Relaxed structures: I41/amd Sn(110) on Cmcm Fe3Al2Si4(010)

11 cells of Sn(110) on 4 of Fe3Al2Si4(010), with [1-12] along [10-1]; the film is strained by +1.7% and −1.9% in the plane and +0.2% along its normal. The learned potential PET-MAD placed the film on the substrate, for up to three pairs of terminations. DFT then relaxed up to 6 Å on each side of the interface, with the rest of the substrate held and the rest of the film rigid, and the same atoms of each slab alone.

The interface (Al32Fe48Si64Sn66), relaxed in r2SCAN+rVV10:
210
Lattice="3.6206 9.9613 0 -14.4826 0 0 0 0 38.4" pbc="T T F"
Si -10.861 2.487 7.356
Si -7.241 2.487 7.356
Si -3.62 2.487 7.356
Si 0.001 2.487 7.356
Al -12.675 1.029 8.482
Al -9.054 1.029 8.482
Al -5.433 1.029 8.482
Al -1.813 1.029 8.482
Al -12.676 3.948 8.486
Al -9.055 3.948 8.486
Al -5.434 3.948 8.486
Al -1.814 3.948 8.486
Si -10.862 7.466 8.514
Si -7.242 7.466 8.514
Si -3.621 7.466 8.514
Si 0 7.466 8.514
Fe -10.865 2.491 9.692
Fe -7.245 2.491 9.692
Fe -3.624 2.491 9.692
Fe -0.003 2.491 9.692
Fe -9.055 6.251 9.736
Fe -5.434 6.251 9.736
Fe -1.814 6.251 9.736
Fe 1.807 6.251 9.736
Fe -9.053 8.695 9.732
Fe -5.433 8.695 9.732
Fe -1.812 8.695 9.732
Fe 1.809 8.695 9.732
Si -10.863 0.145 10.034
Si -7.242 0.145 10.034
Si -3.622 0.145 10.034
Si -0.001 0.145 10.034
Si -10.865 4.836 10.035
Si -7.245 4.836 10.035
Si -3.624 4.836 10.035
Si -0.003 4.836 10.035
Si -10.862 7.475 10.828
Si -7.242 7.475 10.828
Si -3.621 7.475 10.828
Si 0 7.475 10.828
Si -12.674 2.492 11.001
Si -9.054 2.492 11.001
Si -5.433 2.492 11.001
Si -1.812 2.492 11.001
Si -9.052 5.109 11.738
Si -5.431 5.109 11.738
Si -1.81 5.109 11.738
Si 1.81 5.109 11.738
Si -9.052 9.831 11.738
Si -5.431 9.831 11.738
Si -1.81 9.831 11.738
Si 1.81 9.831 11.738
Fe -10.863 1.252 12.112
Fe -7.242 1.252 12.112
Fe -3.621 1.252 12.112
Fe -0.001 1.252 12.112
Fe -10.863 3.729 12.112
Fe -7.242 3.729 12.112
Fe -3.621 3.729 12.112
Fe -0.001 3.729 12.112
Fe -9.051 7.472 12.155
Fe -5.431 7.472 12.155
Fe -1.81 7.472 12.155
Fe 1.811 7.472 12.155
Al -10.862 6.074 13.216
Al -7.241 6.074 13.216
Al -3.621 6.074 13.216
Al 0 6.074 13.216
Al -10.862 8.868 13.216
Al -7.241 8.868 13.216
Al -3.621 8.868 13.216
Al 0 8.868 13.216
Si -12.672 2.49 13.357
Si -9.052 2.49 13.357
Si -5.431 2.49 13.357
Si -1.81 2.49 13.357
Si -5.425 7.465 14.445
Si -9.051 7.465 14.466
Si -1.812 7.478 14.452
Si 1.805 7.465 14.467
Al -10.862 1.106 14.613
Al -7.223 1.109 14.621
Al -3.622 1.095 14.617
Al -0.01 1.103 14.638
Al -10.867 3.894 14.636
Al -7.247 3.875 14.629
Al -3.628 3.885 14.614
Al 0.005 3.869 14.632
Fe -12.648 2.49 15.734
Fe -9.069 2.508 15.731
Fe -5.382 2.49 15.74
Fe -1.865 2.48 15.725
Fe -7.244 6.228 15.731
Fe -3.633 6.216 15.702
Fe 0.004 6.225 15.73
Fe -10.871 8.694 15.714
Fe -7.228 8.698 15.711
Fe -3.612 8.707 15.686
Fe -0.009 8.705 15.74
Fe -10.866 6.224 15.75
Si -12.655 0.118 16.082
Si -9.044 0.146 16.068
Si -5.418 0.142 16.11
Si -1.834 0.14 16.11
Si -12.686 4.829 16.145
Si -9.047 4.842 16.133
Si -5.443 4.825 16.109
Si -1.814 4.835 16.082
Si -1.806 7.422 16.794
Si -9.04 7.491 16.825
Si -5.431 7.486 16.78
Si 1.794 7.495 16.826
Si -7.229 2.515 17.119
Si -0.004 2.504 17.142
Si -10.849 2.519 17.235
Si -3.654 2.46 17.363
Si -3.638 5.098 17.728
Si -10.863 9.787 17.732
Si -3.622 9.779 17.71
Si -10.866 5.114 17.801
Si -0.063 5.145 17.81
Si -7.215 5.168 17.802
Si -7.172 9.797 17.768
Si -0.02 9.811 17.825
Fe -12.628 1.194 18.076
Fe -9 1.23 18.094
Fe -1.781 1.227 18.136
Fe -1.822 3.745 18.094
Fe -3.629 7.454 18.068
Fe -5.481 1.2 18.154
Fe -12.714 3.748 18.194
Fe -9.035 3.774 18.205
Fe -5.478 3.761 18.186
Fe -10.867 7.489 18.166
Fe -7.207 7.501 18.165
Fe -0.019 7.465 18.172
Al 1.8 6.136 19.166
Al -9.027 6.199 19.165
Al -5.332 6.198 19.219
Al -1.911 8.737 19.172
Al -9.024 8.967 19.261
Al 1.789 8.961 19.329
Al -2.009 5.936 19.359
Al -5.245 8.998 19.373
Sn 0.195 1.762 19.905
Sn -7.312 2.251 19.893
Sn -10.836 1.916 19.96
Sn -2.726 2.67 20.266
Sn -10.867 7.423 20.944
Sn -7.052 7.609 20.947
Sn -5.116 4.178 21.009
Sn -9.127 4.318 21.044
Sn 1.171 4.254 20.984
Sn -0.175 7.282 20.959
Sn -5.412 0.428 21.281
Sn -2.424 0.072 22.014
Sn -2.896 6.141 22.297
Sn -4.3 8.881 22.289
Sn -14.03 0.938 22.813
Sn -9.537 1.438 22.869
Sn -1.193 3.647 22.873
Sn -11.267 4.267 23.027
Sn -7.117 5.264 23.022
Sn -8.993 8.28 23.104
Sn 1.625 7.085 23.367
Sn -5.251 2.428 23.556
Sn -5.652 7.205 24.834
Sn -1.323 7.667 24.836
Sn -2.435 1.697 24.86
Sn -12.502 2.402 24.947
Sn -8.159 3.159 24.918
Sn -3.908 4.743 24.928
Sn -6.625 0.189 24.955
Sn 0.323 4.996 25.035
Sn -9.835 5.993 24.953
Sn -7.249 9.793 24.985
Sn 2.908 9.12 25.057
Sn -8.75 0.25 27.025
Sn -4.471 1.155 27.025
Sn -0.192 2.061 27.025
Sn -10.396 2.966 27.025
Sn -6.117 3.872 27.025
Sn -1.838 4.778 27.025
Sn -12.041 5.683 27.025
Sn -7.762 6.589 27.025
Sn -3.483 7.494 27.025
Sn 0.796 8.4 27.025
Sn -9.408 9.306 27.025
Sn -1.505 0.249 29.124
Sn -11.708 1.155 29.124
Sn -7.429 2.061 29.124
Sn -3.15 2.966 29.124
Sn 1.129 3.872 29.124
Sn -9.075 4.777 29.124
Sn -4.796 5.683 29.124
Sn -0.517 6.588 29.124
Sn -10.721 7.494 29.124
Sn -6.442 8.4 29.124
Sn -2.163 9.305 29.124
Sn -13.85 0.705 31.13
Sn -9.571 1.611 31.13
Sn -5.292 2.516 31.13
Sn -1.013 3.422 31.13
Sn -11.217 4.327 31.13
Sn -6.938 5.233 31.13
Sn -2.659 6.139 31.13
Sn 1.62 7.044 31.13
Sn -8.583 7.95 31.13
Sn -4.304 8.855 31.13
Sn -0.025 9.761 31.13

The strained slab of I41/amd Sn(110) alone (Sn66), relaxed in r2SCAN+rVV10:
66
Lattice="3.6206 9.9613 0 -14.4826 0 0 0 0 24" pbc="T T F"
Sn -5.773 0.057 6.848
Sn -1.495 0.961 6.847
Sn -11.698 1.867 6.847
Sn -7.42 2.773 6.847
Sn -3.141 3.677 6.845
Sn 1.138 4.585 6.848
Sn -9.066 5.489 6.846
Sn -4.787 6.394 6.846
Sn -0.508 7.302 6.849
Sn -10.712 8.205 6.845
Sn -6.434 9.111 6.847
Sn -13.598 0.67 8.785
Sn -9.32 1.577 8.785
Sn -5.04 2.484 8.786
Sn -0.762 3.388 8.786
Sn -10.965 4.294 8.785
Sn -6.687 5.199 8.785
Sn -2.408 6.103 8.785
Sn 1.873 7.011 8.786
Sn -8.333 7.915 8.786
Sn -4.054 8.821 8.784
Sn 0.226 9.728 8.787
Sn -11.007 0.247 10.954
Sn -6.728 1.153 10.954
Sn -2.449 2.057 10.954
Sn -12.653 2.963 10.954
Sn -8.374 3.867 10.953
Sn -4.095 4.774 10.954
Sn 0.184 5.682 10.955
Sn -10.02 6.585 10.954
Sn -5.741 7.491 10.954
Sn -1.463 8.396 10.954
Sn 2.818 9.301 10.954
Sn -8.747 0.252 13.025
Sn -4.468 1.158 13.025
Sn -0.189 2.064 13.025
Sn -10.392 2.969 13.025
Sn -6.113 3.875 13.025
Sn -1.834 4.78 13.025
Sn -12.038 5.686 13.025
Sn -7.759 6.591 13.025
Sn -3.48 7.497 13.025
Sn 0.799 8.403 13.025
Sn -9.405 9.308 13.025
Sn -1.501 0.252 15.124
Sn -11.705 1.158 15.124
Sn -7.426 2.063 15.124
Sn -3.147 2.969 15.124
Sn 1.132 3.874 15.124
Sn -9.072 4.78 15.124
Sn -4.793 5.686 15.124
Sn -0.514 6.591 15.124
Sn -10.718 7.497 15.124
Sn -6.439 8.402 15.124
Sn -2.16 9.308 15.124
Sn -13.847 0.708 17.131
Sn -9.568 1.613 17.131
Sn -5.289 2.519 17.131
Sn -1.01 3.425 17.131
Sn -11.213 4.33 17.131
Sn -6.934 5.236 17.131
Sn -2.656 6.141 17.131
Sn 1.623 7.047 17.131
Sn -8.58 7.952 17.131
Sn -4.301 8.858 17.131
Sn -0.022 9.764 17.131

The interface (Al32Fe48Si64Sn66), relaxed in r2SCAN+rVV10:
210
Lattice="3.6206 9.9613 0 -14.4826 0 0 0 0 38.4" pbc="T T F"
Si -10.862 7.465 7.7
Si -7.242 7.465 7.7
Si -3.621 7.465 7.7
Si 0 7.465 7.7
Al -12.674 1.132 7.847
Al -9.053 1.132 7.847
Al -5.433 1.132 7.847
Al -1.812 1.132 7.847
Al -12.678 3.851 7.847
Al -9.057 3.851 7.847
Al -5.436 3.851 7.847
Al -1.815 3.851 7.847
Fe -10.861 2.492 8.885
Fe -7.241 2.492 8.885
Fe -3.62 2.492 8.885
Fe 0.001 2.492 8.885
Fe -9.056 6.24 8.922
Fe -5.436 6.24 8.922
Fe -1.815 6.24 8.922
Fe 1.806 6.24 8.922
Fe -9.055 8.706 8.917
Fe -5.434 8.706 8.917
Fe -1.813 8.706 8.917
Fe 1.807 8.706 8.917
Si -10.863 0.136 9.215
Si -7.242 0.136 9.215
Si -3.622 0.136 9.215
Si -0.001 0.136 9.215
Si -10.864 4.848 9.215
Si -7.243 4.848 9.215
Si -3.623 4.848 9.215
Si -0.002 4.848 9.215
Si -10.863 7.475 10.018
Si -7.242 7.475 10.018
Si -3.621 7.475 10.018
Si 0 7.475 10.018
Si -12.672 2.491 10.245
Si -9.052 2.491 10.245
Si -5.431 2.491 10.245
Si -1.81 2.491 10.245
Si -9.053 5.119 10.934
Si -5.432 5.119 10.934
Si -1.811 5.119 10.934
Si 1.809 5.119 10.934
Si -9.053 9.823 10.934
Si -5.432 9.823 10.934
Si -1.811 9.823 10.934
Si 1.809 9.823 10.934
Fe -10.863 1.246 11.303
Fe -7.242 1.246 11.303
Fe -3.622 1.246 11.303
Fe -0.001 1.246 11.303
Fe -10.863 3.737 11.304
Fe -7.242 3.737 11.304
Fe -3.621 3.737 11.304
Fe -0.001 3.737 11.304
Fe -9.051 7.473 11.349
Fe -5.431 7.473 11.349
Fe -1.81 7.473 11.349
Fe 1.81 7.473 11.349
Al -10.862 6.062 12.425
Al -7.242 6.062 12.425
Al -3.621 6.062 12.425
Al 0 6.062 12.425
Al -10.863 8.885 12.426
Al -7.242 8.885 12.426
Al -3.622 8.885 12.426
Al -0.001 8.885 12.426
Si -12.674 2.492 12.571
Si -9.053 2.492 12.571
Si -5.432 2.492 12.571
Si -1.812 2.492 12.571
Si -1.807 7.476 13.648
Si 1.804 7.468 13.648
Si -9.051 7.469 13.672
Si -5.431 7.474 13.677
Al -10.858 1.09 13.838
Al -7.255 1.098 13.828
Al -3.63 1.097 13.812
Al 0.011 1.098 13.82
Al -10.853 3.885 13.825
Al -7.242 3.896 13.838
Al -3.634 3.886 13.82
Al -0.001 3.885 13.81
Fe -12.668 2.481 14.911
Fe -9.052 2.492 14.939
Fe -5.441 2.502 14.921
Fe -1.812 2.499 14.89
Fe -10.864 6.22 14.936
Fe -7.239 6.234 14.945
Fe -3.625 6.236 14.936
Fe -0.006 6.221 14.893
Fe -10.853 8.699 14.926
Fe -7.239 8.715 14.947
Fe -3.625 8.726 14.947
Fe -0.012 8.722 14.891
Si -12.674 0.13 15.326
Si -1.804 0.122 15.268
Si -5.442 0.155 15.316
Si -12.675 4.838 15.297
Si -9.052 4.848 15.34
Si -1.824 4.844 15.283
Si -5.418 4.853 15.338
Si -9.05 0.14 15.353
Si -9.059 7.468 16.034
Si -5.417 7.484 16.042
Si -1.83 7.472 15.981
Si 1.81 7.479 15.981
Si -10.866 2.531 16.335
Si -7.235 2.475 16.33
Si -3.625 2.48 16.287
Si 0.002 2.497 16.302
Si -0.024 5.13 16.926
Si 0.002 9.81 16.932
Si -10.904 5.122 17.003
Si -7.218 5.136 17.004
Si -3.566 5.153 17.023
Si -10.893 9.794 16.994
Si -7.257 9.803 17.021
Si -3.591 9.808 17.036
Fe -0.02 7.476 17.249
Fe -1.838 1.246 17.258
Fe -12.698 3.717 17.341
Fe -1.783 3.72 17.329
Fe -12.699 1.232 17.354
Fe -9.056 1.235 17.394
Fe -5.414 1.273 17.382
Fe -9.037 3.73 17.38
Fe -5.404 3.764 17.386
Fe -10.894 7.458 17.385
Fe -7.239 7.475 17.395
Fe -3.59 7.478 17.396
Al -9.043 6.051 18.42
Al 1.648 6.156 18.378
Al 1.731 8.918 18.448
Al -5.367 6.144 18.459
Al -1.686 6.176 18.511
Al -9.096 8.781 18.488
Al -5.436 8.856 18.501
Al -1.689 8.871 18.482
Si -3.556 2.872 18.644
Si -10.901 2.115 18.686
Si -0.17 2.055 18.673
Si -7.23 2.627 18.702
Sn -12.792 3.997 20.06
Sn -4.663 1.054 20.158
Sn -9.634 3.998 20.166
Sn -1.442 4.061 20.194
Sn -11.049 7.012 20.205
Sn -7.267 7.271 20.293
Sn -3.419 7.752 20.339
Sn -12.832 0.743 20.355
Sn -8.473 0.857 20.355
Sn -5.748 4.263 20.386
Sn 1.059 9.041 21.015
Sn -10.607 0.875 22.482
Sn -3.738 5.237 22.48
Sn 0.539 6.25 22.511
Sn -6.404 1.649 22.552
Sn -7.994 4.364 22.638
Sn 3.292 9.911 22.602
Sn -9.515 7.173 22.75
Sn -5.479 8.052 22.733
Sn -2.109 2.551 22.755
Sn -1.273 8.895 22.829
Sn -12.268 3.477 22.936
Sn -9.027 2.322 24.639
Sn -4.7 3.115 24.585
Sn -0.425 4.087 24.615
Sn -6.263 5.823 24.613
Sn -2.047 6.654 24.602
Sn 2.199 7.725 24.555
Sn -3.091 0.374 24.732
Sn -13.3 1.319 24.736
Sn -10.609 5.1 24.678
Sn -7.956 8.797 24.657
Sn -3.773 9.613 24.684
Sn -5.257 0.168 26.741
Sn -0.978 1.073 26.741
Sn -11.182 1.979 26.741
Sn -6.903 2.884 26.741
Sn -2.624 3.79 26.741
Sn 1.655 4.695 26.741
Sn -8.549 5.601 26.741
Sn -4.27 6.506 26.741
Sn 0.009 7.412 26.741
Sn -10.194 8.318 26.741
Sn -5.915 9.223 26.741
Sn -12.494 0.167 28.84
Sn -8.216 1.073 28.84
Sn -3.937 1.978 28.84
Sn 0.342 2.884 28.84
Sn -9.861 3.789 28.84
Sn -5.582 4.695 28.84
Sn -1.303 5.601 28.84
Sn -11.507 6.506 28.84
Sn -7.228 7.412 28.84
Sn -2.949 8.317 28.84
Sn 1.33 9.223 28.84
Sn -10.357 0.623 30.846
Sn -6.078 1.528 30.846
Sn -1.799 2.434 30.846
Sn -12.003 3.34 30.846
Sn -7.724 4.245 30.846
Sn -3.445 5.151 30.846
Sn 0.834 6.056 30.846
Sn -9.37 6.962 30.846
Sn -5.091 7.867 30.846
Sn -0.812 8.773 30.846
Sn 3.467 9.679 30.846

The interface (Al32Fe48Si64Sn66), relaxed in r2SCAN+rVV10:
210
Lattice="3.6206 9.9613 0 -14.4826 0 0 0 0 38.4" pbc="T T F"
Al -12.676 1.146 7.469
Al -9.055 1.146 7.469
Al -5.435 1.146 7.469
Al -1.814 1.146 7.469
Al -12.679 3.837 7.471
Al -9.059 3.837 7.471
Al -5.438 3.837 7.471
Al -1.817 3.837 7.471
Fe -10.863 2.492 8.504
Fe -7.242 2.492 8.504
Fe -3.622 2.492 8.504
Fe -0.001 2.492 8.504
Fe -9.055 6.177 8.523
Fe -5.434 6.177 8.523
Fe -1.813 6.177 8.523
Fe 1.807 6.177 8.523
Fe -9.053 8.769 8.518
Fe -5.433 8.769 8.518
Fe -1.812 8.769 8.518
Fe 1.808 8.769 8.518
Si -10.863 0.133 8.814
Si -7.242 0.133 8.814
Si -3.622 0.133 8.814
Si -0.001 0.133 8.814
Si -10.865 4.85 8.816
Si -7.244 4.85 8.816
Si -3.624 4.85 8.816
Si -0.003 4.85 8.816
Si -10.863 7.472 9.289
Si -7.242 7.472 9.289
Si -3.621 7.472 9.289
Si -0.001 7.472 9.289
Si -12.673 2.491 9.85
Si -9.052 2.491 9.85
Si -5.432 2.491 9.85
Si -1.811 2.491 9.85
Si -9.052 5.134 10.516
Si -5.432 5.134 10.516
Si -1.811 5.134 10.516
Si 1.81 5.134 10.516
Si -9.053 9.807 10.514
Si -5.432 9.807 10.514
Si -1.811 9.807 10.514
Si 1.809 9.807 10.514
Fe -10.864 1.243 10.903
Fe -7.243 1.243 10.903
Fe -3.623 1.243 10.903
Fe -0.002 1.243 10.903
Fe -10.863 3.739 10.904
Fe -7.242 3.739 10.904
Fe -3.622 3.739 10.904
Fe -0.001 3.739 10.904
Fe -9.052 7.474 10.921
Fe -5.431 7.474 10.921
Fe -1.811 7.474 10.921
Fe 1.81 7.474 10.921
Al -10.862 6.086 11.982
Al -7.241 6.086 11.982
Al -3.621 6.086 11.982
Al 0 6.086 11.982
Al -10.863 8.861 11.983
Al -7.242 8.861 11.983
Al -3.621 8.861 11.983
Al -0.001 8.861 11.983
Si -12.674 2.491 12.166
Si -9.054 2.491 12.166
Si -5.433 2.491 12.166
Si -1.812 2.491 12.166
Si -9.052 7.471 13.235
Si -5.431 7.471 13.235
Si -1.81 7.471 13.235
Si 1.81 7.471 13.235
Al -10.868 1.088 13.387
Al -7.232 1.092 13.394
Al -3.615 1.087 13.387
Al -0.007 1.094 13.387
Al -10.86 3.906 13.397
Al -7.231 3.901 13.402
Al -3.623 3.909 13.401
Al -0.007 3.905 13.401
Fe -12.662 2.496 14.491
Fe -9.055 2.487 14.482
Fe -5.403 2.502 14.497
Fe -1.83 2.506 14.499
Fe -10.864 6.239 14.514
Fe -7.234 6.221 14.544
Fe -3.619 6.224 14.544
Fe -0.006 6.225 14.54
Fe -10.871 8.699 14.508
Fe -7.254 8.677 14.491
Fe -3.613 8.689 14.493
Fe 0.014 8.693 14.501
Si -9.051 0.116 14.841
Si -12.692 0.129 14.861
Si -5.413 0.128 14.865
Si -1.807 0.15 14.882
Si -12.677 4.834 14.908
Si -9.042 4.83 14.904
Si -5.423 4.83 14.929
Si -1.816 4.832 14.923
Si -9.057 7.455 15.621
Si -5.435 7.45 15.62
Si -1.804 7.463 15.626
Si 1.804 7.489 15.624
Si 0.002 2.522 15.837
Si -10.862 2.532 15.896
Si -7.237 2.543 15.867
Si -3.609 2.526 15.944
Si -10.86 5.15 16.537
Si -7.254 9.79 16.479
Si -3.614 9.843 16.5
Si 0.029 9.825 16.539
Si -7.234 5.103 16.611
Si -3.601 5.128 16.62
Si -0.004 5.118 16.593
Si -10.879 9.811 16.558
Fe -12.674 1.228 16.878
Fe -9.061 1.226 16.855
Fe -5.42 1.248 16.853
Fe -1.796 1.258 16.899
Fe -9.088 3.734 16.935
Fe -12.645 3.732 16.977
Fe -5.421 3.722 16.979
Fe -1.777 3.725 16.999
Fe -10.87 7.482 16.971
Fe -7.246 7.483 16.991
Fe -3.628 7.49 16.955
Fe 0.001 7.502 16.975
Al 1.74 6.069 18.048
Al -5.44 8.984 18.01
Al -1.825 9.024 18.043
Al -9.021 6.013 18.11
Al -1.778 6.127 18.149
Al -9.051 8.963 18.067
Si -10.86 1.712 18.197
Si -7.296 2.013 18.198
Si 0.094 2.197 18.201
Al -5.391 6.037 18.164
Al 1.827 9.062 18.246
Si -3.564 2.03 18.324
Si -10.912 7.345 19.272
Si -7.216 7.544 19.329
Si -3.58 7.731 19.256
Sn -10.822 4.19 19.379
Si -0.059 7.711 19.354
Sn -5.686 3.44 19.764
Sn -1.771 3.704 19.773
Sn -4.483 0.269 20.451
Sn -0.359 0.87 20.5
Sn -7.781 5.329 20.785
Sn -10.513 1.612 20.872
Sn -3.562 5.758 20.946
Sn 1.593 6.333 20.917
Sn -9.265 8.599 20.892
Sn -5.384 9.011 20.872
Sn -3.021 9.943 22.524
Sn -2.471 0.793 22.589
Sn -12.862 1.914 22.564
Sn -8.294 2.515 22.648
Sn -0.008 4.454 22.6
Sn -10.081 5.396 22.722
Sn -5.848 6.402 22.764
Sn -1.594 7.125 22.761
Sn -4.168 3.372 22.945
Sn 2.764 8.042 23.017
Sn -7.566 8.931 23.284
Sn -11.138 3.333 24.664
Sn -6.758 4.154 24.702
Sn -4.194 7.969 24.72
Sn 0.099 8.704 24.727
Sn -9.444 0.743 24.8
Sn -5.225 1.278 24.833
Sn -1.05 2.468 24.75
Sn -2.612 5.175 24.835
Sn 1.657 5.886 24.834
Sn -10.136 9.917 24.758
Sn -8.502 6.637 24.895
Sn -11.665 0.222 26.872
Sn -7.386 1.127 26.872
Sn -3.107 2.033 26.872
Sn -13.31 2.938 26.872
Sn -9.031 3.844 26.872
Sn -4.752 4.749 26.872
Sn -0.473 5.655 26.872
Sn -10.677 6.561 26.872
Sn -6.398 7.466 26.872
Sn -2.119 8.372 26.872
Sn 2.16 9.277 26.872
Sn -4.419 0.221 28.971
Sn -0.14 1.127 28.971
Sn -10.344 2.032 28.971
Sn -6.065 2.938 28.971
Sn -1.786 3.844 28.971
Sn -11.99 4.749 28.971
Sn -7.711 5.655 28.971
Sn -3.432 6.56 28.971
Sn 0.847 7.466 28.971
Sn -9.357 8.371 28.971
Sn -5.078 9.277 28.971
Sn -2.282 0.677 30.977
Sn -12.486 1.583 30.977
Sn -8.207 2.488 30.977
Sn -3.928 3.394 30.977
Sn 0.351 4.299 30.977
Sn -9.852 5.205 30.977
Sn -5.573 6.11 30.977
Sn -1.295 7.016 30.977
Sn -11.498 7.921 30.977
Sn -7.219 8.827 30.977
Sn -2.94 9.733 30.977
